Relaxed surfaces of MnRuSiRh2Ga (P3m1)

Miller indices refer to the conventional cell with roughly a = 4.2 Å, c = 5.2 Å. A slab's termination, or an adsorbate's site, needn't be the most stable one. Unless it was free, the lattice is the bulk crystal's, which may come from another functional.

A (0001) slab (4 Ga, 4 Mn, 8 Rh, 4 Ru and 4 Si atoms, net moment 1.2 μB), relaxed in RPBE with the first 19 atoms held:
24
Lattice="4.2531 0 0 -2.1265 3.6833 0 0 0 34.4617" pbc="T T F"
Rh 0 0 6.151
Si 0 2.456 6.889
Ru 2.127 1.228 7.65
Mn 0 0 8.573
Rh 0 2.456 9.519
Ga 2.127 1.228 10.198
Rh 0 0 11.225
Si 0 2.456 12.197
Ru 2.127 1.228 12.829
Mn 0 0 13.829
Rh 0 2.456 14.76
Ga 2.127 1.228 15.469
Rh 0 0 16.493
Si 0 2.456 17.463
Ru 2.127 1.228 18.109
Mn 0 0 19.1
Rh 0 2.456 20.052
Ga 2.127 1.228 20.731
Rh 0 0 21.758
Si 0 2.456 22.658
Ru 2.127 1.228 23.306
Mn 0 0 24.531
Rh 0 2.456 25.023
Ga 2.127 1.228 25.929

A (0001) slab with C added as an adsorbate (1 C, 12 Ga, 12 Mn, 24 Rh, 12 Ru and 12 Si atoms, net moment 2.9 μB), relaxed in RPBE with the first 60 atoms held:
73
Lattice="0 7.3666 0 -6.3796 3.6833 0 0 0 34.4617" pbc="T T F"
Ga -2.127 1.228 6.001
Ga -4.253 4.911 6.001
Ga 0 4.911 6.001
Rh -4.253 2.456 6.884
Rh 0 2.456 6.884
Rh -2.127 6.139 6.884
Mn 0 0 7.407
Mn -2.127 3.683 7.407
Mn -4.253 7.367 7.407
Ru -2.127 1.228 8.636
Ru -4.253 4.911 8.636
Ru 0 4.911 8.636
Si -4.253 2.456 9.232
Si 0 2.456 9.232
Si -2.127 6.139 9.232
Rh 0 0 10.204
Rh -2.127 3.683 10.204
Rh -4.253 7.367 10.204
Ga -2.127 1.228 11.231
Ga -4.253 4.911 11.231
Ga 0 4.911 11.231
Rh -4.253 2.456 11.91
Rh 0 2.456 11.91
Rh -2.127 6.139 11.91
Mn 0 0 12.862
Mn -2.127 3.683 12.862
Mn -4.253 7.367 12.862
Ru -2.127 1.228 13.853
Ru -4.253 4.911 13.853
Ru 0 4.911 13.853
Si -4.253 2.456 14.498
Si 0 2.456 14.498
Si -2.127 6.139 14.498
Rh 0 0 15.469
Rh -2.127 3.683 15.469
Rh -4.253 7.367 15.469
Ga -2.127 1.228 16.493
Ga -4.253 4.911 16.493
Ga 0 4.911 16.493
Rh -4.253 2.456 17.202
Rh 0 2.456 17.202
Rh -2.127 6.139 17.202
Mn 0 0 18.133
Mn -2.127 3.683 18.133
Mn -4.253 7.367 18.133
Ru -2.127 1.228 19.132
Ru -4.253 4.911 19.132
Ru 0 4.911 19.132
Si -4.253 2.456 19.765
Si 0 2.456 19.765
Si -2.127 6.139 19.765
Rh 0 0 20.737
Rh -2.127 3.683 20.737
Rh -4.253 7.367 20.737
Ga -2.127 1.228 21.764
Ga -4.253 4.911 21.764
Ga 0 4.911 21.764
Rh -4.253 2.456 22.443
Rh 0 2.456 22.443
Rh -2.127 6.139 22.443
Mn -6.375 3.681 23.394
Mn -2.132 3.68 23.386
Mn -4.253 7.373 23.386
Ru -2.078 1.2 24.294
Ru -4.227 4.938 24.39
Ru -0.01 4.875 24.39
Si -4.528 2.615 25.071
Si -2.086 6.034 25.06
Si -6.269 6.156 25.06
Rh -0.114 0.066 25.89
Rh -2.12 3.409 25.9
Rh -4.013 7.498 25.9
C -2.943 1.699 26.092

A (0001) slab with C added as an adsorbate (1 C, 12 Ga, 12 Mn, 24 Rh, 12 Ru and 12 Si atoms, net moment 2.8 μB), relaxed in RPBE with the first 60 atoms held:
73
Lattice="0 7.3666 0 -6.3796 3.6833 0 0 0 34.4617" pbc="T T F"
Ga -2.127 1.228 6.001
Ga -4.253 4.911 6.001
Ga 0 4.911 6.001
Rh -4.253 2.456 6.884
Rh 0 2.456 6.884
Rh -2.127 6.139 6.884
Mn 0 0 7.407
Mn -2.127 3.683 7.407
Mn -4.253 7.367 7.407
Ru -2.127 1.228 8.636
Ru -4.253 4.911 8.636
Ru 0 4.911 8.636
Si -4.253 2.456 9.232
Si 0 2.456 9.232
Si -2.127 6.139 9.232
Rh 0 0 10.204
Rh -2.127 3.683 10.204
Rh -4.253 7.367 10.204
Ga -2.127 1.228 11.231
Ga -4.253 4.911 11.231
Ga 0 4.911 11.231
Rh -4.253 2.456 11.91
Rh 0 2.456 11.91
Rh -2.127 6.139 11.91
Mn 0 0 12.862
Mn -2.127 3.683 12.862
Mn -4.253 7.367 12.862
Ru -2.127 1.228 13.853
Ru -4.253 4.911 13.853
Ru 0 4.911 13.853
Si -4.253 2.456 14.498
Si 0 2.456 14.498
Si -2.127 6.139 14.498
Rh 0 0 15.469
Rh -2.127 3.683 15.469
Rh -4.253 7.367 15.469
Ga -2.127 1.228 16.493
Ga -4.253 4.911 16.493
Ga 0 4.911 16.493
Rh -4.253 2.456 17.202
Rh 0 2.456 17.202
Rh -2.127 6.139 17.202
Mn 0 0 18.133
Mn -2.127 3.683 18.133
Mn -4.253 7.367 18.133
Ru -2.127 1.228 19.132
Ru -4.253 4.911 19.132
Ru 0 4.911 19.132
Si -4.253 2.456 19.765
Si 0 2.456 19.765
Si -2.127 6.139 19.765
Rh 0 0 20.737
Rh -2.127 3.683 20.737
Rh -4.253 7.367 20.737
Ga -2.127 1.228 21.764
Ga -4.253 4.911 21.764
Ga 0 4.911 21.764
Rh -4.253 2.456 22.443
Rh 0 2.456 22.443
Rh -2.127 6.139 22.443
Mn -2.116 3.677 23.434
Mn -4.253 7.379 23.434
Mn -0.011 7.36 23.434
Ru -4.253 4.911 24.203
Ru -2.127 1.228 24.463
Ru 0 4.911 24.463
Si -0.138 2.535 25.044
Si -1.988 6.219 25.044
Si -4.253 9.662 25.044
Rh -5.968 3.921 25.991
Rh -2.538 3.921 25.991
Rh -4.253 6.891 25.991
C -4.253 4.911 26.215

A (0001) slab (12 Ga, 12 Mn, 24 Rh, 12 Ru and 12 Si atoms, net moment 3.3 μB), relaxed in RPBE with the first 60 atoms held:
72
Lattice="0 7.3666 0 -6.3796 3.6833 0 0 0 34.4617" pbc="T T F"
Ga -2.127 1.228 6.001
Ga -4.253 4.911 6.001
Ga 0 4.911 6.001
Rh -4.253 2.456 6.884
Rh 0 2.456 6.884
Rh -2.127 6.139 6.884
Mn 0 0 7.407
Mn -2.127 3.683 7.407
Mn -4.253 7.367 7.407
Ru -2.127 1.228 8.636
Ru -4.253 4.911 8.636
Ru 0 4.911 8.636
Si -4.253 2.456 9.232
Si 0 2.456 9.232
Si -2.127 6.139 9.232
Rh 0 0 10.204
Rh -2.127 3.683 10.204
Rh -4.253 7.367 10.204
Ga -2.127 1.228 11.231
Ga -4.253 4.911 11.231
Ga 0 4.911 11.231
Rh -4.253 2.456 11.91
Rh 0 2.456 11.91
Rh -2.127 6.139 11.91
Mn 0 0 12.862
Mn -2.127 3.683 12.862
Mn -4.253 7.367 12.862
Ru -2.127 1.228 13.853
Ru -4.253 4.911 13.853
Ru 0 4.911 13.853
Si -4.253 2.456 14.498
Si 0 2.456 14.498
Si -2.127 6.139 14.498
Rh 0 0 15.469
Rh -2.127 3.683 15.469
Rh -4.253 7.367 15.469
Ga -2.127 1.228 16.493
Ga -4.253 4.911 16.493
Ga 0 4.911 16.493
Rh -4.253 2.456 17.202
Rh 0 2.456 17.202
Rh -2.127 6.139 17.202
Mn 0 0 18.133
Mn -2.127 3.683 18.133
Mn -4.253 7.367 18.133
Ru -2.127 1.228 19.132
Ru -4.253 4.911 19.132
Ru 0 4.911 19.132
Si -4.253 2.456 19.765
Si 0 2.456 19.765
Si -2.127 6.139 19.765
Rh 0 0 20.737
Rh -2.127 3.683 20.737
Rh -4.253 7.367 20.737
Ga -2.127 1.228 21.764
Ga -4.253 4.911 21.764
Ga 0 4.911 21.764
Rh -4.253 2.456 22.443
Rh 0 2.456 22.443
Rh -2.127 6.139 22.443
Mn 0 0 23.388
Mn -2.126 3.683 23.388
Mn -4.253 7.366 23.388
Ru -2.127 1.228 24.314
Ru -4.253 4.911 24.314
Ru 0 4.911 24.314
Si -4.253 2.456 25.075
Si -0.001 2.456 25.075
Si -2.127 6.139 25.075
Rh 0 0 25.811
Rh -2.127 3.683 25.811
Rh -4.253 7.367 25.811
